Relaxed structures: amorphous B32Cu31Zr19W18

A learned potential made each cell by melting and quenching, and DFT then relaxed it at 0 K.

A cell of the glass, with its volume free (B31Cu31W18Zr19), relaxed in r2SCAN:
99
Lattice="10.8481 0 0 0 10.8481 0 0 0 10.8481" pbc="T T T"
W 9.032 8.418 0
Cu 5.468 5.847 0.134
Cu 1.875 8.097 0.253
B 7.439 9.9 0.352
Cu 6.514 7.99 0.565
Cu 6.172 3.759 0.816
B 0.33 1.07 1.014
Cu 3.873 1.988 0.96
Cu 10.743 6.82 1.043
W 5.42 10.453 1.147
Cu 1.558 2.654 1.478
B 1.955 6.212 1.468
B 10.757 8.898 1.5
W 3.407 4.645 1.564
Zr 8.092 5.638 1.561
Zr 2.638 10.354 1.628
B 5.718 1.823 1.686
W 9.586 2.901 1.659
Zr 9.033 0.153 1.76
B 0.391 10.452 1.966
Zr 4.293 7.381 2.236
B 6.786 0.777 2.441
B 4.905 3.15 2.458
Cu 1.451 7.79 2.655
Cu 9.271 8.127 2.83
Zr 0.32 4.75 2.984
B 4.56 9.656 3.035
W 7.172 2.88 3.098
W 6.912 9.51 3.058
W 0.415 1.357 3.432
B 8.886 4.222 3.623
B 7.293 5.068 3.723
Zr 2.68 3.129 3.941
Cu 2.623 5.976 3.901
Cu 0.486 9.566 3.919
B 7.418 0.753 4.039
Zr 4.959 1.001 3.954
W 5.119 4.731 3.99
Cu 9.076 6.144 4.341
Cu 9.252 10.521 4.388
B 5.328 9.362 4.532
W 9.158 2.208 4.713
Zr 6.585 7.181 4.692
Cu 0.491 7.198 4.828
Zr 2.953 8.751 4.762
B 9.893 4.341 5.206
B 4.171 6.535 5.201
B 1.49 1.565 5.287
B 0.371 2.948 5.299
B 6.927 1.777 5.421
Cu 9.149 8.379 5.371
B 3.213 1.472 5.672
B 3.35 4.933 5.696
Cu 1.046 4.958 5.665
Zr 7.434 4.195 5.946
Cu 4.428 10.502 6.104
Zr 7.268 10.218 6.151
Cu 1.995 10.693 6.235
W 4.617 3.151 6.309
Cu 0.543 8.787 6.749
Cu 2.531 6.793 6.828
Cu 4.87 8.242 6.775
B 8.268 1.815 6.898
W 1.972 2.877 6.976
Zr 10.54 0.747 7.072
W 5.082 5.625 7.087
Zr 9.688 6.4 7.088
Cu 7.202 7.525 7.251
W 9.827 3.547 7.352
Cu 3.597 1.068 7.742
W 6.197 1.444 7.69
B 3.196 4.583 7.694
B 6.18 3.729 7.833
B 5.088 10.243 7.956
Cu 1.012 5.256 8.118
Cu 9.275 9.081 8.139
B 7.78 3.037 8.272
B 8.257 0.41 8.407
Zr 2.674 9.272 8.507
B 0.533 2.83 8.668
W 7.125 5.297 8.918
B 2.167 3.787 9.075
Cu 5.47 7.312 9.055
Cu 0.495 7.558 9.106
W 6.808 9.62 9.126
B 7.837 7.516 9.192
Zr 4.576 3.316 9.375
Cu 4.557 0.355 9.756
Zr 1.952 1.394 9.831
Zr 3.1 6.088 9.782
Cu 9.406 6.136 9.816
W 9.935 1.636 9.935
B 8.728 10.545 10.075
Cu 8.596 3.811 10.222
W 0.19 10.108 10.404
Zr 7.145 1.518 10.507
Cu 4.233 8.714 10.553
B 2.643 3.612 10.702
Zr 0.384 4.458 10.665

A cell of the glass, with its volume free (B33Cu31W18Zr19), relaxed in r2SCAN:
101
Lattice="10.8866 0 0 0 10.8866 0 0 0 10.8866" pbc="T T T"
Zr 0.426 8.524 0.217
Cu 3.068 4.191 0.274
W 4.775 9.818 0.324
W 3.631 6.922 0.482
W 2.226 10.75 0.711
W 3.962 1.777 0.817
Cu 10.518 5.876 1.012
Cu 8.91 7.538 1.141
B 4.856 3.633 1.153
Zr 7.719 9.831 1.245
B 9.329 4.002 1.438
B 3.043 8.801 1.598
Zr 7.014 2.993 1.825
W 0.625 3.43 1.777
W 5.436 5.63 1.774
B 7.023 7.227 1.845
B 2.054 1.746 1.935
Cu 1.835 5.738 2.032
Cu 5.877 0.467 2.11
Zr 10.817 0.508 2.184
B 9.53 2.553 2.248
Cu 8.165 5.473 2.518
W 5.342 8.489 2.564
Cu 1.282 9.006 2.803
Zr 3.399 3.713 3.137
Cu 3.203 7.244 3.173
Cu 8.478 1.231 3.309
Zr 3.431 10.709 3.258
B 6.505 6.584 3.494
Zr 10.585 6.786 3.466
B 1.059 4.435 3.647
Cu 8.033 8.008 3.577
Cu 5.185 1.841 3.807
Cu 9.804 9.57 3.805
Cu 1.342 1.958 4.029
Cu 6.291 4.33 3.969
Cu 7.123 10.447 4.091
Zr 9.797 3.714 4.34
Cu 1.052 10.504 4.746
Cu 7.946 5.763 4.927
Cu 1.993 5.654 4.981
Cu 1.686 8.035 5.014
B 4.798 3.461 5.107
Cu 3.933 8.633 5.118
Cu 6.286 8.469 5.19
B 1.665 3.502 5.321
Zr 4.793 6.065 5.369
B 8.412 9.342 5.352
Cu 5.161 10.691 5.489
B 3.305 4.017 5.592
W 9.514 0.638 5.722
Zr 6.903 2.272 5.681
Cu 10.226 5.974 5.999
Zr 3.187 1.623 6.233
B 9.144 2.836 6.409
Zr 10.503 8.769 6.533
B 0.647 0.102 6.649
B 1.146 6.766 6.716
B 2.89 7.202 6.657
W 7.997 7.488 6.745
W 0.378 2.301 6.814
Cu 2.5 9.79 6.798
B 10.065 4.155 7.011
Cu 4.851 3.79 7.155
W 7.704 10.113 7.321
W 7.982 4.555 7.536
Cu 5.509 0.96 7.582
Zr 2.027 4.581 7.593
B 3.889 6.196 7.808
Cu 5.968 6.321 7.844
Zr 5.061 8.933 7.753
B 1.6 0.61 8.007
W 8.36 1.711 8.097
B 6.414 2.882 8.134
Zr 10.323 6.262 8.606
W 10.369 10.816 8.629
B 7.836 6.55 8.697
W 2.153 7.576 8.761
B 0.011 8.554 8.839
Cu 10.34 3.546 8.916
Cu 3.439 0.151 9.045
Cu 3.633 2.572 9.037
B 4.513 6.879 9.253
W 8.666 8.504 9.299
B 7.434 3.261 9.448
B 3.177 5.737 9.431
B 1.44 10.83 9.589
B 8.198 10.76 9.639
B 4.067 8.418 9.741
Zr 5.353 4.541 9.79
B 6.744 9.722 9.761
Zr 6.169 1.234 10.05
Cu 1.326 5.456 10.327
W 1.237 2.186 10.41
Zr 8.174 5.275 10.647
W 6.237 7.597 10.587
B 0.167 0.169 10.715
B 2.748 8.838 10.677
B 9.541 10.322 10.744
Zr 9.222 1.932 10.811
B 10.47 4.125 10.823

A cell of the glass, with its volume free (B31Cu31W18Zr19), relaxed in r2SCAN:
99
Lattice="10.8445 0 0 0 10.8445 0 0 0 10.8445" pbc="T T T"
B 8.748 3.483 0.224
Cu 2.532 6.172 0.398
B 9.981 7.879 0.439
Zr 5.163 10.593 0.411
B 3.357 1.571 0.567
Zr 5.144 7.263 0.555
W 7.872 0.981 0.835
Cu 0.644 4.707 0.918
B 10.007 0.153 0.956
Cu 5.248 2.407 1.132
Cu 6.644 4.837 1.186
Cu 2.579 8.536 1.434
W 10.332 2.424 1.541
W 8.433 9.223 1.547
Cu 0.141 9.262 1.64
Cu 0.694 6.942 1.791
B 8.191 3.242 1.877
Zr 2.698 3.462 1.91
B 7.13 7.377 1.923
Zr 9.099 5.765 2.022
Zr 1.846 0.56 2.105
Cu 4.476 5.388 2.346
B 6.049 8.682 2.314
Cu 4.158 9.615 2.752
B 8.34 1.835 2.905
B 0.471 4.089 2.94
Zr 6.556 0.063 3.293
Cu 4.347 1.505 3.38
B 0.956 2.441 3.401
Cu 6.655 6.016 3.461
Zr 6.46 3.283 3.578
Cu 1.55 9.338 3.596
Zr 9.711 10.79 3.555
Cu 10.258 8.003 3.674
Zr 2.527 6.82 3.988
W 7.599 8.405 3.957
B 2.528 2.069 4.131
Cu 3.859 3.859 4.246
Cu 0.111 5.729 4.177
Cu 5.015 7.897 4.168
Zr 9.634 3.207 4.37
B 4.768 5.7 4.352
B 8.067 1.396 4.723
Cu 8.792 6.484 4.993
W 0.972 0.895 5.149
Zr 3.612 10.452 5.291
B 9.225 8.541 5.431
Zr 1.417 3.828 5.523
Cu 7.647 4.562 5.5
W 5.969 1.26 5.719
B 9.594 1.009 5.758
B 6.058 8.697 5.921
Cu 1.471 8.917 5.859
W 6.09 6.434 6.04
W 7.813 10.275 6.087
Cu 3.722 5.282 6.172
W 3.605 2.314 6.341
B 7.721 7.965 6.259
B 10.666 2.178 6.495
Cu 9.867 5.157 6.552
Cu 10.283 9.862 6.611
Cu 5.71 3.898 6.845
W 1.185 6.433 6.802
B 5.612 10.101 6.894
Zr 8.247 2.545 7.105
Zr 3.754 7.811 7.184
B 4.703 0.676 7.391
Cu 9.41 7.662 7.5
B 5.756 2.081 7.696
B 9.006 0.242 7.918
Zr 1.155 0.615 8.017
B 2.173 2.762 8.012
W 7.805 5.545 8.04
W 0.095 3.595 8.188
Cu 0.818 8.582 8.164
W 2.482 4.917 8.391
Cu 5.151 5.678 8.421
Zr 6.63 8.334 8.415
W 6.896 0.395 8.745
Cu 4.326 10.131 8.676
B 2.019 7.029 8.906
Zr 4.021 2.083 9.27
B 8.97 3.911 9.257
B 3.586 6.498 9.486
Zr 10.54 6.147 9.623
W 9.466 1.666 9.711
Zr 6.713 3.19 9.759
W 9.486 9.861 9.763
B 6.54 5.754 9.908
Cu 3.321 8.477 9.893
W 1.454 2.437 10.268
B 8.185 5.138 10.292
B 10.407 3.651 10.394
B 7.378 9.73 10.368
Cu 2.468 10.711 10.385
Cu 0.997 8.449 10.453
Cu 4.455 4.686 10.619
B 0.408 0.525 10.673
W 7.968 7.286 10.656

A cell of the glass, with its volume free (B33Cu31W18Zr19), relaxed in r2SCAN:
101
Lattice="10.8911 0 0 0 10.8911 0 0 0 10.8911" pbc="T T T"
Zr 8.2 0.913 0.107
W 2.821 1.064 0.211
B 1.582 3.017 0.238
Zr 1.46 5.581 0.174
B 3.293 7.275 0.161
Cu 6.787 3.355 0.38
B 4.019 5.786 0.535
B 5.997 10.503 0.568
W 5.306 8.203 0.658
B 7.417 9.439 0.661
B 8.092 5.164 0.812
B 0.38 7.906 0.85
W 2.41 9.129 0.88
Zr 10.149 3.51 1.196
B 4.376 10.243 1.172
B 1.125 1.973 1.552
B 7.519 8.148 1.716
B 1.375 0.169 1.754
Zr 5.059 1.677 1.849
Cu 4.956 4.416 1.969
B 1.182 7.071 2.047
W 2.569 3.637 2.131
Zr 9.724 6.503 2.116
Cu 9.181 9.34 2.055
Cu 7.937 2.333 2.268
W 6.602 6.324 2.295
B 3.084 10.829 2.304
B 8.146 4.567 2.446
B 1.158 5.37 2.542
W 10.265 0.892 2.569
Zr 3.363 6.593 2.845
Zr 6.698 10.151 2.982
Cu 4.088 9.19 3.104
Zr 0.922 9.175 3.179
W 2.017 1.514 3.447
B 7.962 7.88 3.369
Cu 6.679 3.708 3.739
B 0.936 6.664 3.685
Cu 9.336 3.676 3.921
B 5.938 1.722 4.018
B 5.288 5.285 4.023
Cu 4.308 0.48 4.257
W 4.153 3.255 4.359
Cu 9.318 9.968 4.409
Cu 5.4 7.576 4.492
W 8.048 1.331 4.56
Cu 9.957 7.628 4.647
Zr 1.272 4.303 4.77
Zr 7.802 5.923 4.819
Cu 0.03 1.831 5.015
Cu 2.925 9.53 5.188
Cu 7.585 8.613 5.255
Cu 3.8 5.611 5.54
W 1.528 7.383 5.625
Cu 0.498 10.253 5.609
B 9.661 0.575 5.813
Cu 6.044 4.339 6.112
W 5.913 1.798 6.205
Cu 10.182 5.641 6.151
Zr 5.416 9.864 6.35
Zr 2.707 1.174 6.399
Zr 8.811 3.128 6.636
B 3.048 3.743 6.56
Cu 5.998 6.69 6.711
Cu 3.922 7.772 6.696
W 7.94 10.746 6.911
B 10.843 4.207 7.39
W 1.777 5.532 7.439
Zr 10.353 8.071 7.443
Cu 1.866 9.624 7.488
Cu 8.119 5.789 7.584
Cu 7.677 8.189 7.561
B 3.905 2.771 7.767
B 2.337 7.665 7.817
B 4.719 1.188 7.926
Zr 10.541 0.442 8.016
B 3.754 4.46 8.011
B 6.289 0.604 8.12
Cu 5.973 4.873 8.442
B 8.924 9.645 8.628
Cu 7.112 2.485 8.715
Zr 1.526 2.987 8.695
Cu 5.678 7.758 8.835
B 1.922 0.6 8.878
B 3.43 1.44 8.945
Cu 10.319 5.572 8.86
W 3.761 6.309 9.139
Cu 9.739 2.776 9.207
Zr 3.883 9.777 9.309
W 6.938 9.863 9.412
Cu 8.173 4.46 9.683
W 1.375 7.976 9.652
B 1.36 10.146 9.798
Cu 5.434 1.116 10.045
Zr 4.122 3.566 10.298
Zr 7.96 7.259 10.263
B 10.348 7.087 10.47
W 10.073 9.463 10.532
W 0.218 1.009 10.693
B 9.619 5.55 10.827
Cu 5.976 5.606 10.756

A cell of the glass, with its volume free (B31Cu31W18Zr19), relaxed in r2SCAN:
99
Lattice="10.832 0 0 0 10.832 0 0 0 10.832" pbc="T T T"
Zr 6.674 10.815 0.015
W 5.084 8.108 0.182
Cu 3.173 2.9 0.285
Cu 3.966 10.641 0.353
Cu 0.621 0.075 0.46
W 7.218 6.339 0.546
Zr 9.514 8.024 0.791
B 3.099 8.412 0.924
B 2.465 1.058 0.952
Zr 10.412 4.871 1.087
Cu 5.456 2.083 1.192
B 7.079 8.562 1.25
W 9.341 1.513 1.392
Zr 4.945 4.909 1.461
W 7.832 3.665 1.772
W 1.198 7.586 1.776
W 2.226 4.624 2.001
B 10.627 9.887 2.021
W 1.005 2.245 2.097
B 7.251 1.304 2.159
B 8.588 5.913 2.19
B 5.863 7.213 2.2
W 8.419 10.154 2.391
Zr 2.292 10.137 2.617
Cu 3.522 2.172 2.69
B 6.964 5.669 2.702
B 10.032 6.636 2.703
W 3.587 7.237 2.75
B 9.789 3.125 2.879
Zr 5.577 9.578 3.004
B 0.372 4.005 3.285
W 7.806 7.726 3.304
Cu 5.741 1.443 3.48
Cu 10.483 0.427 3.634
Cu 6.141 3.822 3.715
B 3.493 5.314 3.697
W 1.142 5.938 4.002
Zr 10.421 8.498 4.051
B 2.081 8.101 4.235
Zr 8.879 5.034 4.31
Cu 3.744 0.566 4.527
Cu 1.609 1.549 4.501
Zr 8.204 1.855 4.62
Cu 2.889 3.634 4.645
Zr 5.607 6.334 4.667
B 3.049 6.73 4.984
Cu 8.192 9.911 4.986
B 6.497 8.618 5.174
Cu 1.502 9.976 5.161
W 3.994 8.82 5.465
Cu 5.041 2.606 5.621
B 10.445 6.427 5.552
B 6.875 3.896 5.681
W 5.818 0.037 5.838
Zr 0.22 3.685 5.791
B 2.272 5.265 5.903
Cu 10.622 0.986 6.003
W 8.598 7.604 6.307
B 8.52 3.552 6.39
Cu 10.232 9.518 6.503
Cu 3.9 6.106 6.841
Zr 1.401 7.659 6.795
B 5.498 4.473 6.855
B 9.841 5.686 6.929
B 7.008 9.315 6.87
Zr 2.628 0.498 7.019
Cu 5.881 7.604 6.968
W 7.459 5.423 7.132
B 9.286 2.181 7.169
Cu 8.211 0.178 7.266
B 4.73 1.327 7.385
B 3.253 9.073 7.556
Zr 6.741 2.468 7.711
Zr 3.407 3.545 7.712
Cu 1.101 5.161 7.826
Cu 0.833 2.548 8.037
W 5.16 10.095 8.205
B 9.145 6.489 8.317
Zr 10.688 0.192 8.532
W 9.442 4.113 8.593
Cu 4.219 7.694 8.629
Cu 10.126 8.454 8.721
W 5.463 5.496 8.923
Zr 7.431 8.151 9.066
B 7.687 5.611 9.256
Cu 8.601 1.58 9.375
Cu 4.69 1.633 9.493
Cu 2.181 1.15 9.688
Zr 2.095 9.118 9.715
Cu 0.39 6.575 9.779
B 4.509 3.861 9.927
Cu 1.4 4.103 9.95
B 9.158 6.178 10.014
Cu 0.004 2.299 10.343
Cu 6.56 3.376 10.282
B 8.317 4.617 10.547
Zr 2.926 6.202 10.461
Cu 9.201 10.269 10.459
B 8.881 3.073 10.668

A cell of the glass, with its volume free (B33Cu31W18Zr19), relaxed in r2SCAN:
101
Lattice="10.8746 0 0 0 10.8746 0 0 0 10.8746" pbc="T T T"
Cu 4.285 8.912 0.11
Cu 3.795 6.451 0.219
Cu 3.953 3.668 0.749
B 9.176 9.668 0.733
W 9.206 7.511 0.769
W 2.435 1.458 0.977
B 7.152 6.64 1.133
Zr 7.292 3.173 1.162
B 2.265 10.034 1.169
B 1.932 6.183 1.255
W 6.941 9.305 1.437
B 9.657 4.447 1.582
W 1.308 3.975 1.744
B 6.743 0.817 1.786
B 8.423 5.733 1.988
Cu 4.645 10.325 2.038
W 9.079 0.617 2.089
B 0.476 1.049 2.113
W 0.224 9.513 2.231
Zr 5.278 5.481 2.537
B 8.915 9.107 2.527
Zr 3.064 8.066 2.629
B 2.525 5.577 2.706
Zr 4.757 2.031 2.828
Zr 10.743 6.376 2.802
B 3.244 4.039 2.939
W 10.225 2.878 3.131
B 7.232 1.979 3.277
B 5.594 8.798 3.3
W 2.324 10.746 3.338
B 6.38 3.543 3.395
W 7.505 7.359 3.352
Cu 2.106 2.352 3.544
W 8.244 4.417 3.836
B 5.129 7.428 4.134
Zr 7.321 10.471 4.063
B 1.116 9.076 4.344
B 8.549 1.786 4.391
Cu 9.765 8.45 4.43
Cu 3.436 6.195 4.515
Cu 4.522 10.339 4.465
Zr 10.454 0.211 4.71
Cu 4.244 3.942 4.8
B 0.55 2.328 4.897
Zr 1.396 4.542 4.919
Cu 1.083 7.127 5.038
B 1.784 1.113 5.232
Cu 3.746 1.685 5.388
B 8.002 7.867 5.44
B 1.863 10.237 5.406
Zr 6.467 2.628 5.608
Zr 6.082 5.838 5.684
W 6.028 8.702 5.797
W 9.429 6.099 5.865
B 7.952 4.449 5.994
W 9.712 3.067 6.082
Zr 3.315 8.32 6.112
Cu 8.228 0.851 6.42
B 0.687 1.672 6.423
Cu 5.313 0.211 6.592
Cu 8.795 9.471 6.551
W 0.481 9.054 6.689
B 10.868 4.79 6.788
Cu 3.342 5.213 6.856
Cu 7.512 7.411 7.432
B 9.623 7.699 7.407
Zr 2.529 0.433 7.551
Cu 4.247 2.849 7.556
B 5.393 7.615 7.561
Cu 10.54 0.58 7.816
Zr 0.944 6.568 7.924
Zr 1.367 3.259 8.07
Cu 6.495 1.463 8.194
Cu 6.926 9.867 8.172
B 8.62 0.045 8.341
Zr 7.358 4.35 8.276
Cu 8.842 2.131 8.439
Cu 9.942 4.377 8.546
Cu 5.129 5.707 8.461
Cu 4.57 9.536 8.47
B 0.882 9.837 8.728
Cu 3.561 7.422 8.828
Cu 8.924 6.516 8.97
W 9.746 9.067 9.139
Cu 3.024 4.834 9.435
Cu 5.25 3.298 9.644
B 3.167 2.349 9.678
B 1.509 1.628 9.815
B 7.249 2.392 9.825
B 10.49 7.171 9.923
Zr 6.498 7.786 9.944
Cu 2.719 10.468 9.959
W 8.053 0.428 10.503
B 1.765 3.28 10.482
Zr 5.213 0.762 10.57
W 0.482 5.325 10.598
Cu 8.611 5.062 10.729
Zr 1.543 8.102 10.71
Zr 10.225 2.575 10.789
Cu 5.946 5.306 10.821
W 0.275 10.749 10.812
